Relaxed surfaces of SbTiVO6 (P-421m)

Miller indices refer to the conventional cell with roughly a = 4.6 Å, c = 9.1 Å. A slab's termination, or an adsorbate's site, needn't be the most stable one. Unless it was free, the lattice is the bulk crystal's, which may come from another functional.

A (110) slab with OH added as an adsorbate (1 H, 73 O, 12 Sb, 12 Ti and 12 V atoms, net moment 1 μB), relaxed in r2SCAN+U with the first 36 atoms held:
110
Lattice="6.543 0 0 0 18.2783 0 0 0 23.8239" pbc="T T F"
O 4.886 2.301 6.223
O 4.922 5.267 6.21
O 4.914 8.354 6.177
O 4.92 11.44 6.223
O 4.886 14.406 6.21
O 4.896 17.493 6.177
Ti 4.866 0.763 7.21
Sb 1.591 2.256 7.175
V 4.917 3.836 7.224
Ti 4.946 9.902 7.211
Sb 1.68 11.395 7.175
V 4.893 12.975 7.225
O 2.894 0.536 7.292
O 0.33 0.577 7.319
O 2.898 4.063 7.294
O 0.423 6.818 7.291
O 2.892 6.856 7.338
O 0.374 9.672 7.289
O 2.937 9.718 7.322
O 0.372 13.209 7.286
O 0.374 15.998 7.342
O 2.842 15.956 7.285
O 0.325 3.944 7.373
Sb 4.918 6.856 7.411
O 2.944 13.078 7.383
Sb 4.89 15.994 7.41
V 1.634 5.278 7.58
Ti 1.662 8.342 7.59
V 1.632 14.419 7.58
Ti 1.604 17.482 7.59
O 4.864 2.304 8.663
O 4.915 5.367 8.713
O 4.932 8.357 8.731
O 4.964 11.444 8.664
O 4.897 14.507 8.714
O 4.869 17.495 8.73
O 1.641 2.223 9.267
O 1.624 11.37 9.282
O 1.629 5.36 9.414
O 1.629 8.403 9.421
O 1.634 14.488 9.423
O 1.635 17.527 9.426
O 6.2 0.776 10.644
Ti 1.63 0.957 10.649
Ti 4.91 8.358 10.642
O 3.619 9.908 10.627
Sb 4.913 11.462 10.647
O 3.606 0.785 10.67
Sb 4.908 2.325 10.661
V 1.638 3.763 10.662
O 3.589 3.803 10.666
O 6.228 3.803 10.66
V 4.91 5.34 10.661
Sb 1.639 6.872 10.67
O 3.597 6.932 10.667
O 6.225 6.934 10.682
O 6.204 9.904 10.67
Ti 1.64 10.112 10.661
V 1.639 12.918 10.715
O 3.59 12.933 10.66
O 6.224 12.943 10.675
V 4.9 14.478 10.653
Sb 1.618 15.98 10.702
O 3.579 16.06 10.667
O 6.206 16.076 10.665
Ti 4.886 17.486 10.654
O 1.65 5.357 11.918
O 1.655 8.414 11.912
O 1.644 17.569 11.893
O 1.625 2.22 12.044
O 1.621 14.512 11.991
O 1.655 11.327 12.053
O 4.901 5.363 12.611
O 4.875 8.371 12.618
O 4.876 11.381 12.639
O 4.893 14.507 12.588
O 4.891 17.513 12.592
O 4.947 2.306 12.666
V 1.639 5.297 13.749
Ti 1.613 8.374 13.746
O 0.24 13 13.736
Ti 1.633 17.513 13.718
O 2.993 13.068 13.831
O 2.947 3.943 13.948
Sb 4.899 6.836 13.918
O 0.406 16.027 13.919
Sb 4.931 15.989 13.88
O 0.362 0.548 14.018
O 2.931 0.593 14.023
O 0.376 4.082 14.037
O 2.855 6.825 14.049
O 0.383 6.87 13.985
O 0.337 9.695 14.024
V 5.008 12.918 14.04
V 1.708 14.485 13.954
O 2.904 15.991 13.99
Ti 4.924 0.754 14.113
Sb 1.678 2.277 14.141
V 4.896 3.823 14.102
O 2.924 9.715 14.057
Ti 4.906 9.844 14.062
Sb 1.685 11.466 14.174
O 4.926 2.298 15.104
O 4.893 5.262 15.12
O 4.9 8.354 15.142
O 4.926 11.535 15.067
O 4.983 14.349 15.069
O 4.92 17.472 15.137
O 1.398 14.29 15.69
H 0.489 14.361 16.016

A (110) slab (72 O, 12 Sb, 12 Ti and 12 V atoms), relaxed in r2SCAN+U with the first 36 atoms held:
108
Lattice="6.543 0 0 0 18.2783 0 0 0 23.8239" pbc="T T F"
O 4.886 2.301 6.223
O 4.922 5.267 6.21
O 4.914 8.354 6.177
O 4.92 11.44 6.223
O 4.886 14.406 6.21
O 4.896 17.493 6.177
Ti 4.866 0.763 7.21
Sb 1.591 2.256 7.175
V 4.917 3.836 7.224
Ti 4.946 9.902 7.211
Sb 1.68 11.395 7.175
V 4.893 12.975 7.225
O 2.894 0.536 7.292
O 0.33 0.577 7.319
O 2.898 4.063 7.294
O 0.423 6.818 7.291
O 2.892 6.856 7.338
O 0.374 9.672 7.289
O 2.937 9.718 7.322
O 0.372 13.209 7.286
O 0.374 15.998 7.342
O 2.842 15.956 7.285
O 0.325 3.944 7.373
Sb 4.918 6.856 7.411
O 2.944 13.078 7.383
Sb 4.89 15.994 7.41
V 1.634 5.278 7.58
Ti 1.662 8.342 7.59
V 1.632 14.419 7.58
Ti 1.604 17.482 7.59
O 4.864 2.304 8.663
O 4.915 5.367 8.713
O 4.932 8.357 8.731
O 4.964 11.444 8.664
O 4.897 14.507 8.714
O 4.869 17.495 8.73
O 1.642 2.219 9.274
O 1.624 11.358 9.275
O 1.627 5.353 9.412
O 1.627 8.408 9.423
O 1.641 14.492 9.412
O 1.642 17.547 9.423
O 6.201 0.776 10.644
O 3.611 9.917 10.642
O 3.607 0.777 10.682
Ti 1.632 0.964 10.664
Sb 4.905 2.326 10.663
V 1.634 3.762 10.663
O 3.585 3.801 10.667
O 6.226 3.801 10.66
V 4.906 5.34 10.663
Sb 1.635 6.866 10.663
O 3.589 6.926 10.656
O 6.223 6.927 10.671
Ti 4.906 8.351 10.664
O 6.205 9.914 10.685
Ti 1.636 10.103 10.664
Sb 4.91 11.465 10.664
V 1.637 12.901 10.664
O 3.587 12.939 10.658
O 6.228 12.942 10.671
V 4.905 14.479 10.664
Sb 1.632 16.005 10.664
O 3.587 16.064 10.67
O 6.221 16.067 10.657
Ti 4.901 17.49 10.663
O 1.642 5.353 11.915
O 1.646 8.408 11.905
O 1.628 14.492 11.916
O 1.625 17.547 11.904
O 1.623 2.219 12.053
O 1.647 11.358 12.053
O 4.896 5.368 12.614
O 4.875 8.356 12.597
O 4.911 14.507 12.614
O 4.928 17.496 12.597
O 4.948 2.305 12.663
O 4.863 11.443 12.663
V 1.633 5.278 13.747
Ti 1.61 8.342 13.737
V 1.635 14.417 13.748
Ti 1.658 17.481 13.738
Sb 4.894 6.856 13.917
Sb 4.916 15.995 13.917
O 0.369 0.534 14.035
O 2.932 0.578 14.009
O 2.941 3.941 13.954
O 0.369 4.066 14.033
O 2.846 6.817 14.039
O 0.378 6.858 13.986
O 0.334 9.715 14.003
O 2.897 9.675 14.039
O 0.324 13.084 13.951
O 2.897 13.203 14.037
O 0.42 15.958 14.037
O 2.889 15.996 13.989
Ti 4.94 0.763 14.117
V 4.891 3.836 14.102
Ti 4.869 9.903 14.117
V 4.918 12.976 14.103
Sb 1.672 2.255 14.153
Sb 1.59 11.394 14.152
O 4.922 2.301 15.104
O 4.888 5.267 15.117
O 4.9 8.355 15.15
O 4.893 11.441 15.104
O 4.922 14.407 15.117
O 4.91 17.493 15.15

A (110) slab with O added as an adsorbate (73 O, 12 Sb, 12 Ti and 12 V atoms, net moment 2 μB), relaxed in r2SCAN+U with the first 36 atoms held:
109
Lattice="6.543 0 0 0 18.2783 0 0 0 23.8239" pbc="T T F"
O 4.886 2.301 6.223
O 4.922 5.267 6.21
O 4.914 8.354 6.177
O 4.92 11.44 6.223
O 4.886 14.406 6.21
O 4.896 17.493 6.177
Ti 4.866 0.763 7.21
Sb 1.591 2.256 7.175
V 4.917 3.836 7.224
Ti 4.946 9.902 7.211
Sb 1.68 11.395 7.175
V 4.893 12.975 7.225
O 2.894 0.536 7.292
O 0.33 0.577 7.319
O 2.898 4.063 7.294
O 0.423 6.818 7.291
O 2.892 6.856 7.338
O 0.374 9.672 7.289
O 2.937 9.718 7.322
O 0.372 13.209 7.286
O 0.374 15.998 7.342
O 2.842 15.956 7.285
O 0.325 3.944 7.373
Sb 4.918 6.856 7.411
O 2.944 13.078 7.383
Sb 4.89 15.994 7.41
V 1.634 5.278 7.58
Ti 1.662 8.342 7.59
V 1.632 14.419 7.58
Ti 1.604 17.482 7.59
O 4.864 2.304 8.663
O 4.915 5.367 8.713
O 4.932 8.357 8.731
O 4.964 11.444 8.664
O 4.897 14.507 8.714
O 4.869 17.495 8.73
O 1.64 2.22 9.267
O 1.628 11.367 9.282
O 1.627 5.36 9.415
O 1.631 8.41 9.427
O 1.643 14.496 9.401
O 1.637 17.518 9.431
O 6.199 0.779 10.646
Ti 1.628 0.943 10.641
Ti 4.908 8.36 10.639
O 3.623 9.918 10.65
Ti 1.64 10.118 10.646
V 4.906 14.478 10.649
O 3.603 0.782 10.675
Sb 4.901 2.321 10.661
V 1.632 3.759 10.663
O 3.584 3.804 10.667
O 6.223 3.801 10.661
V 4.907 5.338 10.66
Sb 1.637 6.87 10.671
O 3.596 6.936 10.671
O 6.222 6.937 10.684
O 6.209 9.909 10.674
Sb 4.924 11.474 10.652
O 3.602 12.935 10.654
O 6.229 12.949 10.66
V 1.648 12.952 10.722
Sb 1.625 15.959 10.718
O 3.594 16.066 10.673
O 6.205 16.074 10.662
Ti 4.893 17.476 10.65
O 1.641 5.356 11.92
O 1.652 8.41 11.919
O 1.634 14.481 11.947
O 1.628 17.563 11.897
O 1.624 2.212 12.042
O 1.638 11.343 12.059
O 4.899 5.363 12.61
O 4.886 8.377 12.622
O 4.907 14.485 12.619
O 4.907 17.508 12.6
O 4.934 2.31 12.669
O 4.913 11.42 12.656
Ti 1.623 8.341 13.746
Ti 1.634 17.476 13.714
V 1.635 5.264 13.751
Sb 4.9 6.834 13.916
O 0.297 13.123 13.899
O 2.967 13.128 13.895
Sb 4.911 15.995 13.884
O 0.358 0.539 14.026
O 2.923 0.566 14.014
O 2.938 3.957 13.974
O 0.362 4.056 14.026
O 2.861 6.83 14.042
O 0.384 6.863 13.99
O 0.34 9.703 14.039
O 2.926 9.701 14.049
O 0.397 15.982 13.954
O 2.88 15.982 13.959
Ti 4.92 0.75 14.121
Sb 1.662 2.236 14.127
V 4.893 3.818 14.102
Ti 4.902 9.842 14.059
Sb 1.644 11.415 14.113
V 4.928 12.967 14.089
V 1.649 14.452 14.199
O 4.913 2.293 15.106
O 4.898 5.258 15.119
O 4.906 8.361 15.139
O 4.905 11.555 15.066
O 4.906 14.363 15.1
O 4.905 17.469 15.145
O 1.636 14.433 15.77

A (110) slab with O added as an adsorbate (73 O, 12 Sb, 12 Ti and 12 V atoms, net moment 2 μB), relaxed in r2SCAN+U with the first 36 atoms held:
109
Lattice="6.543 0 0 0 18.2783 0 0 0 23.8239" pbc="T T F"
O 4.886 2.301 6.223
O 4.922 5.267 6.21
O 4.914 8.354 6.177
O 4.92 11.44 6.223
O 4.886 14.406 6.21
O 4.896 17.493 6.177
Ti 4.866 0.763 7.21
Sb 1.591 2.256 7.175
V 4.917 3.836 7.224
Ti 4.946 9.902 7.211
Sb 1.68 11.395 7.175
V 4.893 12.975 7.225
O 2.894 0.536 7.292
O 0.33 0.577 7.319
O 2.898 4.063 7.294
O 0.423 6.818 7.291
O 2.892 6.856 7.338
O 0.374 9.672 7.289
O 2.937 9.718 7.322
O 0.372 13.209 7.286
O 0.374 15.998 7.342
O 2.842 15.956 7.285
O 0.325 3.944 7.373
Sb 4.918 6.856 7.411
O 2.944 13.078 7.383
Sb 4.89 15.994 7.41
V 1.634 5.278 7.58
Ti 1.662 8.342 7.59
V 1.632 14.419 7.58
Ti 1.604 17.482 7.59
O 4.864 2.304 8.663
O 4.915 5.367 8.713
O 4.932 8.357 8.731
O 4.964 11.444 8.664
O 4.897 14.507 8.714
O 4.869 17.495 8.73
O 1.641 2.214 9.265
O 1.626 11.391 9.292
O 1.628 5.359 9.412
O 1.63 8.397 9.418
O 1.643 14.49 9.391
O 1.638 17.511 9.423
O 6.198 0.765 10.635
Ti 4.908 8.333 10.647
O 3.62 9.909 10.626
Sb 4.921 11.432 10.645
O 3.637 12.957 10.626
O 6.191 12.97 10.637
O 3.607 16.025 10.617
O 6.19 16.029 10.609
O 3.606 0.771 10.667
Ti 1.629 0.947 10.65
Sb 4.906 2.319 10.66
V 1.635 3.757 10.657
O 3.586 3.795 10.66
O 6.226 3.796 10.652
V 4.908 5.329 10.659
Sb 1.637 6.868 10.673
O 3.595 6.924 10.663
O 6.221 6.927 10.677
O 6.207 9.898 10.659
Ti 1.641 10.114 10.666
V 1.648 12.958 10.712
V 4.906 14.442 10.663
Sb 1.625 15.96 10.699
Ti 4.893 17.487 10.655
O 1.643 5.349 11.911
O 1.651 8.414 11.905
O 1.636 14.465 11.918
O 1.626 17.548 11.877
O 1.62 2.208 12.034
O 1.639 11.327 12.034
O 4.902 14.584 12.446
O 4.9 5.346 12.604
O 4.874 8.355 12.616
O 4.9 11.368 12.633
O 4.905 17.487 12.577
O 4.95 2.298 12.657
V 1.633 5.28 13.746
Ti 1.61 8.374 13.75
Ti 1.633 17.474 13.712
O 0.212 12.997 13.753
O 3.047 12.994 13.758
O 2.945 3.925 13.933
Sb 4.896 6.813 13.918
O 0.369 16.011 13.932
O 2.9 16.012 13.941
Sb 4.904 15.996 13.904
O 0.357 0.539 14.007
O 2.925 0.579 13.982
O 0.372 4.067 14.032
O 2.853 6.807 14.04
O 0.377 6.853 13.979
O 0.325 9.683 14.024
O 2.92 9.685 14.045
V 4.906 12.838 14.049
Ti 4.926 0.752 14.111
Sb 1.674 2.248 14.144
V 4.887 3.811 14.094
Ti 4.885 9.803 14.079
Sb 1.631 11.5 14.158
V 1.633 14.465 14.161
O 4.905 14.332 14.979
O 4.912 2.287 15.101
O 4.886 5.242 15.119
O 4.904 11.49 15.096
O 4.898 17.488 15.142
O 4.896 8.325 15.152
O 1.628 14.267 15.727

A (110) slab with O added as an adsorbate (73 O, 12 Sb, 12 Ti and 12 V atoms, net moment 2 μB), relaxed in r2SCAN+U with the first 36 atoms held:
109
Lattice="6.543 0 0 0 18.2783 0 0 0 23.8239" pbc="T T F"
O 4.886 2.301 6.223
O 4.922 5.267 6.21
O 4.914 8.354 6.177
O 4.92 11.44 6.223
O 4.886 14.406 6.21
O 4.896 17.493 6.177
Ti 4.866 0.763 7.21
Sb 1.591 2.256 7.175
V 4.917 3.836 7.224
Ti 4.946 9.902 7.211
Sb 1.68 11.395 7.175
V 4.893 12.975 7.225
O 2.894 0.536 7.292
O 0.33 0.577 7.319
O 2.898 4.063 7.294
O 0.423 6.818 7.291
O 2.892 6.856 7.338
O 0.374 9.672 7.289
O 2.937 9.718 7.322
O 0.372 13.209 7.286
O 0.374 15.998 7.342
O 2.842 15.956 7.285
O 0.325 3.944 7.373
Sb 4.918 6.856 7.411
O 2.944 13.078 7.383
Sb 4.89 15.994 7.41
V 1.634 5.278 7.58
Ti 1.662 8.342 7.59
V 1.632 14.419 7.58
Ti 1.604 17.482 7.59
O 4.864 2.304 8.663
O 4.915 5.367 8.713
O 4.932 8.357 8.731
O 4.964 11.444 8.664
O 4.897 14.507 8.714
O 4.869 17.495 8.73
O 1.64 2.214 9.264
O 1.626 11.39 9.294
O 1.626 5.355 9.41
O 1.631 8.406 9.418
O 1.643 14.498 9.387
O 1.637 17.505 9.424
O 6.197 0.764 10.632
Ti 1.629 0.946 10.647
O 3.618 9.922 10.641
O 3.636 12.968 10.617
O 6.192 12.982 10.626
O 3.613 16.017 10.627
O 6.185 16.022 10.621
O 3.606 0.769 10.663
Sb 4.904 2.32 10.659
V 1.634 3.755 10.656
O 3.584 3.795 10.66
O 6.226 3.795 10.654
V 4.906 5.331 10.661
Sb 1.636 6.866 10.665
O 3.593 6.921 10.651
O 6.223 6.923 10.668
Ti 4.907 8.332 10.665
O 6.21 9.911 10.672
Ti 1.641 10.115 10.663
Sb 4.922 11.443 10.65
V 1.648 12.97 10.709
V 4.906 14.446 10.663
Sb 1.626 15.958 10.705
Ti 4.893 17.492 10.651
O 1.644 5.347 11.908
O 1.651 8.409 11.894
O 1.637 14.456 11.912
O 1.629 17.551 11.871
O 1.62 2.204 12.032
O 1.64 11.354 12.039
O 4.903 14.537 12.478
O 4.895 5.352 12.607
O 4.874 8.343 12.597
O 4.903 11.451 12.64
O 4.902 17.485 12.569
O 4.944 2.294 12.654
V 1.632 5.27 13.742
Ti 1.612 8.349 13.736
Ti 1.635 17.466 13.704
O 2.941 3.923 13.938
Sb 4.895 6.833 13.917
O 0.347 13.11 13.925
O 2.915 13.105 13.931
O 0.384 15.984 13.898
O 2.885 15.983 13.906
Sb 4.905 16.003 13.893
O 0.355 0.527 13.998
O 2.924 0.569 13.982
O 0.368 4.057 14.022
O 0.376 6.842 13.976
O 2.851 6.798 14.037
O 0.329 9.669 13.991
O 2.915 9.669 14.013
Ti 4.924 0.764 14.108
Sb 1.669 2.24 14.141
V 4.887 3.825 14.095
Ti 4.888 9.854 14.121
Sb 1.628 11.431 14.129
V 4.903 12.911 14.06
V 1.632 14.425 14.235
O 4.905 14.396 15.01
O 4.914 2.29 15.099
O 4.887 5.248 15.116
O 4.9 11.425 15.083
O 4.9 17.489 15.131
O 4.896 8.33 15.159
O 1.627 14.534 15.8

A (110) slab with O2H added as an adsorbate (1 H, 74 O, 12 Sb, 12 Ti and 12 V atoms, net moment 1 μB), relaxed in r2SCAN+U with the first 36 atoms held:
111
Lattice="6.543 0 0 0 18.2783 0 0 0 23.8239" pbc="T T F"
O 4.886 2.301 6.223
O 4.922 5.267 6.21
O 4.914 8.354 6.177
O 4.92 11.44 6.223
O 4.886 14.406 6.21
O 4.896 17.493 6.177
Ti 4.866 0.763 7.21
Sb 1.591 2.256 7.175
V 4.917 3.836 7.224
Ti 4.946 9.902 7.211
Sb 1.68 11.395 7.175
V 4.893 12.975 7.225
O 2.894 0.536 7.292
O 0.33 0.577 7.319
O 2.898 4.063 7.294
O 0.423 6.818 7.291
O 2.892 6.856 7.338
O 0.374 9.672 7.289
O 2.937 9.718 7.322
O 0.372 13.209 7.286
O 0.374 15.998 7.342
O 2.842 15.956 7.285
O 0.325 3.944 7.373
Sb 4.918 6.856 7.411
O 2.944 13.078 7.383
Sb 4.89 15.994 7.41
V 1.634 5.278 7.58
Ti 1.662 8.342 7.59
V 1.632 14.419 7.58
Ti 1.604 17.482 7.59
O 4.864 2.304 8.663
O 4.915 5.367 8.713
O 4.932 8.357 8.731
O 4.964 11.444 8.664
O 4.897 14.507 8.714
O 4.869 17.495 8.73
O 1.641 2.221 9.267
O 1.628 11.366 9.278
O 1.628 5.353 9.412
O 1.632 8.407 9.424
O 1.641 14.493 9.417
O 1.638 17.525 9.426
O 6.199 0.781 10.64
Ti 1.63 0.954 10.649
O 3.619 9.916 10.643
Ti 1.641 10.103 10.641
O 3.605 0.783 10.671
Sb 4.902 2.325 10.661
V 1.632 3.759 10.661
O 3.584 3.804 10.667
O 6.225 3.8 10.659
V 4.908 5.339 10.662
Sb 1.639 6.862 10.664
O 3.594 6.929 10.661
O 6.227 6.929 10.67
Ti 4.91 8.352 10.66
O 6.212 9.912 10.679
Sb 4.918 11.467 10.658
V 1.645 12.925 10.697
O 3.595 12.938 10.659
O 6.232 12.946 10.672
V 4.906 14.479 10.658
Sb 1.628 15.98 10.705
O 3.588 16.064 10.674
O 6.212 16.07 10.663
Ti 4.897 17.486 10.654
O 1.64 5.351 11.916
O 1.65 8.402 11.91
O 1.628 17.57 11.892
O 1.626 2.217 12.046
O 1.654 11.344 12.046
O 1.636 14.498 11.971
O 4.902 5.369 12.612
O 4.893 8.362 12.605
O 4.91 14.498 12.6
O 4.915 17.522 12.588
O 4.934 2.313 12.665
O 4.885 11.443 12.661
V 1.639 5.254 13.748
Ti 1.627 8.308 13.734
Ti 1.651 17.476 13.717
Sb 4.904 6.852 13.917
O 0.353 13.115 13.912
V 1.625 14.392 13.948
O 0.4 16 13.932
O 2.891 16.006 13.921
Sb 4.91 16.005 13.88
O 0.364 0.55 14.029
O 2.928 0.581 14.013
O 0.363 4.049 14.024
O 2.939 3.961 13.982
O 2.863 6.823 14.033
O 0.39 6.853 13.994
O 0.354 9.7 14.023
O 2.911 9.678 14.046
O 2.904 13.181 13.987
Ti 4.931 0.763 14.115
Sb 1.66 2.234 14.141
V 4.899 3.831 14.1
Ti 4.896 9.895 14.114
Sb 1.628 11.341 14.112
V 4.925 12.977 14.081
O 4.923 2.302 15.106
O 4.901 5.269 15.116
O 4.915 11.449 15.09
O 4.925 14.403 15.081
O 4.908 17.484 15.138
O 4.911 8.356 15.152
O 1.533 14.61 15.769
O 1.791 13.423 16.495
H 1.488 13.693 17.373

A (110) slab with O2H added as an adsorbate (1 H, 74 O, 12 Sb, 12 Ti and 12 V atoms, net moment 1 μB), relaxed in r2SCAN+U with the first 36 atoms held:
111
Lattice="6.543 0 0 0 18.2783 0 0 0 23.8239" pbc="T T F"
O 4.886 2.301 6.223
O 4.922 5.267 6.21
O 4.914 8.354 6.177
O 4.92 11.44 6.223
O 4.886 14.406 6.21
O 4.896 17.493 6.177
Ti 4.866 0.763 7.21
Sb 1.591 2.256 7.175
V 4.917 3.836 7.224
Ti 4.946 9.902 7.211
Sb 1.68 11.395 7.175
V 4.893 12.975 7.225
O 2.894 0.536 7.292
O 0.33 0.577 7.319
O 2.898 4.063 7.294
O 0.423 6.818 7.291
O 2.892 6.856 7.338
O 0.374 9.672 7.289
O 2.937 9.718 7.322
O 0.372 13.209 7.286
O 0.374 15.998 7.342
O 2.842 15.956 7.285
O 0.325 3.944 7.373
Sb 4.918 6.856 7.411
O 2.944 13.078 7.383
Sb 4.89 15.994 7.41
V 1.634 5.278 7.58
Ti 1.662 8.342 7.59
V 1.632 14.419 7.58
Ti 1.604 17.482 7.59
O 4.864 2.304 8.663
O 4.915 5.367 8.713
O 4.932 8.357 8.731
O 4.964 11.444 8.664
O 4.897 14.507 8.714
O 4.869 17.495 8.73
O 1.64 2.221 9.267
O 1.629 11.366 9.279
O 1.63 5.352 9.412
O 1.635 8.408 9.425
O 1.641 14.491 9.418
O 1.636 17.525 9.426
O 6.196 0.783 10.644
Ti 1.628 0.954 10.649
O 3.621 9.915 10.646
Ti 1.645 10.103 10.642
O 3.601 0.78 10.67
Sb 4.896 2.325 10.661
V 1.628 3.759 10.662
O 3.581 3.807 10.667
O 6.222 3.798 10.66
V 4.909 5.339 10.662
Sb 1.644 6.862 10.663
O 3.598 6.931 10.664
O 6.231 6.927 10.667
Ti 4.918 8.351 10.659
O 6.214 9.914 10.676
Sb 4.92 11.467 10.657
V 1.645 12.924 10.698
O 3.595 12.936 10.662
O 6.233 12.946 10.672
V 4.906 14.479 10.66
Sb 1.627 15.98 10.704
O 3.588 16.065 10.675
O 6.211 16.069 10.662
Ti 4.897 17.486 10.655
O 1.636 5.352 11.916
O 1.646 8.401 11.909
O 1.624 17.569 11.89
O 1.627 2.218 12.047
O 1.633 14.5 11.971
O 1.654 11.343 12.05
O 4.91 5.368 12.613
O 4.912 8.361 12.603
O 4.91 14.5 12.603
O 4.918 17.521 12.591
O 4.914 2.313 12.664
O 4.89 11.439 12.658
V 1.64 5.243 13.746
Ti 1.639 8.299 13.733
Ti 1.653 17.473 13.715
Sb 4.911 6.852 13.917
O 0.351 13.119 13.923
O 0.399 15.995 13.937
O 2.885 16.011 13.916
Sb 4.906 16.006 13.889
O 0.361 0.562 14.027
O 2.925 0.57 14.012
O 0.353 4.014 14.012
O 2.93 3.997 14.002
O 0.4 6.839 14.01
O 2.875 6.832 14.013
O 0.362 9.697 14.033
O 2.919 9.673 14.037
O 2.899 13.193 13.977
V 1.608 14.389 13.95
Ti 4.921 0.764 14.112
Sb 1.641 2.229 14.143
V 4.908 3.832 14.101
Ti 4.908 9.894 14.11
Sb 1.641 11.332 14.117
V 4.91 12.98 14.078
O 4.914 2.304 15.105
O 4.908 5.269 15.117
O 4.898 11.452 15.083
O 4.918 14.4 15.087
O 4.908 17.491 15.142
O 4.915 8.356 15.151
O 1.558 14.624 15.772
O 1.743 13.429 16.51
H 1.978 13.796 17.377

A (110) slab with O2H added as an adsorbate (1 H, 74 O, 12 Sb, 12 Ti and 12 V atoms, net moment 1 μB), relaxed in r2SCAN+U with the first 36 atoms held:
111
Lattice="6.543 0 0 0 18.2783 0 0 0 23.8239" pbc="T T F"
O 4.886 2.301 6.223
O 4.922 5.267 6.21
O 4.914 8.354 6.177
O 4.92 11.44 6.223
O 4.886 14.406 6.21
O 4.896 17.493 6.177
Ti 4.866 0.763 7.21
Sb 1.591 2.256 7.175
V 4.917 3.836 7.224
Ti 4.946 9.902 7.211
Sb 1.68 11.395 7.175
V 4.893 12.975 7.225
O 2.894 0.536 7.292
O 0.33 0.577 7.319
O 2.898 4.063 7.294
O 0.423 6.818 7.291
O 2.892 6.856 7.338
O 0.374 9.672 7.289
O 2.937 9.718 7.322
O 0.372 13.209 7.286
O 0.374 15.998 7.342
O 2.842 15.956 7.285
O 0.325 3.944 7.373
Sb 4.918 6.856 7.411
O 2.944 13.078 7.383
Sb 4.89 15.994 7.41
V 1.634 5.278 7.58
Ti 1.662 8.342 7.59
V 1.632 14.419 7.58
Ti 1.604 17.482 7.59
O 4.864 2.304 8.663
O 4.915 5.367 8.713
O 4.932 8.357 8.731
O 4.964 11.444 8.664
O 4.897 14.507 8.714
O 4.869 17.495 8.73
O 1.641 2.218 9.263
O 1.629 11.393 9.288
O 1.629 5.358 9.41
O 1.634 8.396 9.413
O 1.643 14.484 9.408
O 1.638 17.513 9.42
O 6.196 0.767 10.633
O 6.228 3.799 10.649
O 3.62 9.907 10.619
O 6.214 9.895 10.643
Sb 4.924 11.426 10.643
O 3.632 12.959 10.638
O 6.196 12.972 10.64
O 3.604 16.018 10.628
O 6.189 16.026 10.615
O 3.607 0.773 10.665
Ti 1.63 0.959 10.655
Sb 4.906 2.326 10.659
V 1.636 3.761 10.656
O 3.586 3.799 10.657
V 4.909 5.332 10.658
Sb 1.639 6.87 10.668
O 3.596 6.922 10.657
O 6.225 6.922 10.668
Ti 4.912 8.333 10.65
Ti 1.643 10.113 10.674
V 1.644 12.936 10.706
V 4.905 14.446 10.672
Sb 1.623 15.973 10.694
Ti 4.892 17.5 10.661
O 1.648 5.352 11.908
O 1.65 8.417 11.895
O 1.629 17.561 11.867
O 1.622 2.216 12.033
O 1.646 11.341 12.028
O 1.618 14.495 11.951
O 4.907 14.559 12.458
O 4.902 5.351 12.602
O 4.884 8.349 12.6
O 4.925 11.35 12.613
O 4.908 17.492 12.57
O 4.948 2.307 12.651
V 1.637 5.293 13.742
Ti 1.614 8.386 13.744
Ti 1.636 17.504 13.703
O 0.31 13.043 13.813
O 2.973 13.057 13.821
O 2.947 3.937 13.932
Sb 4.901 6.822 13.913
O 0.385 16.036 13.901
O 2.904 16.024 13.904
Sb 4.912 16.008 13.911
O 0.361 0.56 13.994
O 2.93 0.598 13.978
O 0.375 4.066 14.027
O 2.858 6.812 14.032
O 0.381 6.854 13.976
O 0.331 9.69 14.017
O 2.928 9.678 14.021
V 4.914 12.826 14.02
V 1.658 14.469 13.975
Ti 4.928 0.771 14.108
V 4.893 3.824 14.095
Ti 4.89 9.817 14.073
Sb 1.676 2.27 14.157
Sb 1.639 11.514 14.211
O 4.955 14.436 15.035
O 4.918 2.303 15.102
O 4.891 5.254 15.117
O 4.902 8.327 15.145
O 4.873 11.466 15.076
O 4.906 17.515 15.135
O 1.531 14.419 15.747
H 6.191 14.422 15.999
O 0.461 14.384 16.609
